Relaxed structures from a DFT study of an adatom of P on free-standing monolayer 2H-MoS2

They can include metastable forms and reference structures, such as a clean host or a free molecule. Learned potentials proposed many of the starting structures, and made any amorphous part.

A slab (Mo81PS162, charge -1), relaxed in r2SCAN+rVV10:
244
Lattice="28.5506 0 0 -14.2753 24.7256 0 0 0 19" pbc="T T F"
S 0 1.856 6.945
S 3.172 1.856 6.945
S -11.082 21.05 6.945
S 14.254 21.05 6.945
S -9.496 23.798 6.945
S 12.668 23.798 6.945
S 6.343 1.831 6.973
S 9.518 1.829 6.985
S 12.69 1.829 6.993
S 15.861 1.829 6.995
S 19.033 1.829 6.993
S 22.205 1.829 6.985
S 25.38 1.831 6.973
S -1.585 4.588 6.978
S 1.586 4.587 6.979
S 4.757 4.588 6.979
S 7.929 4.581 6.985
S 11.102 4.578 6.991
S 14.275 4.578 6.994
S 17.448 4.578 6.994
S 20.621 4.578 6.991
S 23.794 4.581 6.985
S -3.17 7.331 6.991
S 0.001 7.333 6.99
S 3.171 7.333 6.99
S 6.343 7.331 6.991
S 9.515 7.328 6.993
S 12.688 7.326 6.994
S 15.861 7.326 6.995
S 19.035 7.326 6.994
S 22.208 7.328 6.993
S -4.756 10.076 6.996
S -1.585 10.077 6.997
S 1.586 10.078 6.998
S 4.757 10.077 6.997
S 7.928 10.076 6.996
S 11.101 10.075 6.995
S 14.274 10.074 6.994
S 17.448 10.074 6.994
S 20.622 10.075 6.995
S -6.342 12.822 6.996
S -3.17 12.822 6.999
S 0.001 12.823 7.001
S 3.171 12.823 7.001
S 6.342 12.822 6.999
S 9.514 12.822 6.996
S 12.687 12.822 6.993
S 15.861 12.822 6.991
S 19.036 12.822 6.993
S -7.926 15.567 6.991
S -4.754 15.567 6.997
S -1.584 15.568 7.001
S 1.586 15.568 7.002
S 4.756 15.568 7.001
S 7.927 15.567 6.997
S 11.098 15.567 6.991
S 14.273 15.569 6.985
S 17.45 15.569 6.985
S -9.509 18.312 6.978
S -6.338 18.313 6.99
S -3.168 18.313 6.998
S 0.001 18.313 7.001
S 3.171 18.313 7.001
S 6.34 18.313 6.998
S 9.51 18.313 6.99
S 12.681 18.312 6.978
S 15.861 18.317 6.973
S -7.924 21.059 6.979
S -4.753 21.058 6.99
S -1.584 21.059 6.997
S 1.586 21.06 6.999
S 4.756 21.059 6.997
S 7.925 21.058 6.99
S 11.096 21.059 6.979
S -12.689 23.81 6.963
S -6.337 23.804 6.979
S -3.169 23.806 6.991
S 0.001 23.807 6.996
S 3.171 23.807 6.996
S 6.342 23.806 6.991
S 9.51 23.804 6.978
Mo 3.199 0.016 8.48
Mo 12.689 -0.002 8.549
Mo 19.034 -0.002 8.549
Mo 28.523 0.016 8.48
Mo -1.578 2.749 8.522
Mo 1.586 2.741 8.519
Mo 4.75 2.749 8.523
Mo 7.927 2.745 8.535
Mo 11.101 2.745 8.545
Mo 14.274 2.746 8.549
Mo 17.448 2.746 8.549
Mo 20.622 2.745 8.545
Mo 23.796 2.745 8.535
Mo -3.169 5.495 8.541
Mo 0.001 5.497 8.538
Mo 3.171 5.497 8.538
Mo 6.342 5.495 8.541
Mo 9.514 5.493 8.545
Mo 12.688 5.494 8.548
Mo 15.861 5.494 8.55
Mo 19.035 5.494 8.548
Mo 22.209 5.493 8.545
Mo -4.756 8.242 8.549
Mo -1.584 8.244 8.549
Mo 1.586 8.244 8.549
Mo 4.757 8.244 8.549
Mo 7.929 8.242 8.549
Mo 11.101 8.242 8.549
Mo 14.275 8.242 8.55
Mo 17.448 8.242 8.55
Mo 20.622 8.242 8.549
Mo 12.688 10.991 8.549
Mo 15.861 10.991 8.548
Mo 19.035 10.991 8.549
Mo -7.929 13.738 8.549
Mo 11.102 13.738 8.549
Mo 14.275 13.74 8.545
Mo 17.448 13.74 8.545
Mo -9.515 16.486 8.541
Mo -6.342 16.484 8.549
Mo 9.514 16.484 8.549
Mo 12.688 16.486 8.541
Mo 15.861 16.488 8.535
Mo -11.097 19.238 8.522
Mo -7.928 19.231 8.538
Mo -4.756 19.23 8.549
Mo 7.929 19.23 8.549
Mo 11.1 19.23 8.538
Mo 14.27 19.237 8.522
Mo 15.861 21.947 8.48
Mo -9.522 21.981 8.519
Mo -6.343 21.976 8.538
Mo -3.172 21.976 8.549
Mo 6.344 21.976 8.549
Mo 9.515 21.976 8.538
Mo 12.694 21.981 8.519
Mo -7.934 24.717 8.523
Mo -4.76 24.723 8.541
Mo 7.932 24.723 8.541
Mo 11.106 24.717 8.522
Mo 15.861 -0.002 8.552
Mo -6.343 10.99 8.552
Mo -3.171 10.99 8.554
Mo 0 10.991 8.555
Mo 3.172 10.991 8.555
Mo 6.343 10.99 8.554
Mo 9.515 10.99 8.552
Mo -4.757 13.737 8.554
Mo -1.585 13.737 8.557
Mo 1.586 13.737 8.558
Mo 4.757 13.737 8.557
Mo 7.929 13.737 8.554
Mo -3.171 16.483 8.555
Mo 0.001 16.483 8.558
Mo 3.172 16.483 8.558
Mo 6.343 16.483 8.555
Mo -1.585 19.23 8.555
Mo 1.586 19.23 8.557
Mo 4.757 19.23 8.555
Mo 0 21.977 8.554
Mo 3.172 21.977 8.554
S 0.004 1.808 10.073
S 3.169 1.808 10.073
S 6.333 1.825 10.08
S 9.508 1.829 10.095
S 12.685 1.831 10.103
S 15.861 1.831 10.105
S 19.038 1.831 10.103
S 22.215 1.829 10.095
S 25.39 1.825 10.08
S -1.581 4.57 10.09
S 1.586 4.564 10.087
S 4.753 4.57 10.09
S 7.924 4.572 10.095
S 11.098 4.576 10.101
S 14.274 4.578 10.104
S 17.449 4.578 10.104
S 20.624 4.576 10.101
S 23.799 4.572 10.095
S -3.169 7.322 10.102
S 0.002 7.321 10.102
S 3.171 7.321 10.102
S 6.342 7.321 10.102
S 9.514 7.323 10.103
S 12.688 7.325 10.104
S 15.861 7.326 10.105
S 19.035 7.325 10.104
S 22.209 7.323 10.103
S -4.758 10.072 10.107
S -1.585 10.072 10.108
S 1.586 10.072 10.109
S 4.758 10.072 10.108
S 7.93 10.072 10.107
S 11.103 10.074 10.105
S 14.275 10.075 10.104
S 17.448 10.075 10.104
S 20.62 10.074 10.105
S -6.345 12.822 10.107
S -3.173 12.821 10.11
S 0 12.82 10.112
S 3.172 12.82 10.112
S 6.345 12.821 10.11
S 9.518 12.822 10.107
S 12.69 12.825 10.103
S 15.861 12.826 10.101
S 19.032 12.825 10.103
S -7.933 15.573 10.102
S -4.76 15.569 10.108
S -1.587 15.568 10.112
S 1.586 15.568 10.114
S 4.759 15.568 10.112
S 7.932 15.569 10.108
S 11.105 15.573 10.102
S 14.278 15.577 10.095
S 17.445 15.577 10.095
S -9.522 18.324 10.09
S -6.348 18.319 10.102
S -3.174 18.316 10.109
S 0 18.315 10.112
S 3.173 18.315 10.112
S 6.346 18.316 10.109
S 9.52 18.319 10.102
S 12.694 18.324 10.09
S 15.861 18.329 10.08
S -11.121 21.077 10.073
S -7.943 21.07 10.087
S -4.763 21.063 10.102
S -1.588 21.063 10.108
S 1.586 21.063 10.11
S 4.76 21.063 10.108
S 7.935 21.064 10.102
S 11.116 21.07 10.086
S 14.294 21.077 10.073
S -12.689 23.81 10.112
S -9.539 23.818 10.073
S -6.355 23.809 10.09
S -3.178 23.81 10.102
S -0.002 23.81 10.107
S 3.174 23.81 10.107
S 6.35 23.81 10.102
S 9.527 23.81 10.09
S 12.711 23.818 10.073
P -12.688 23.809 12.055
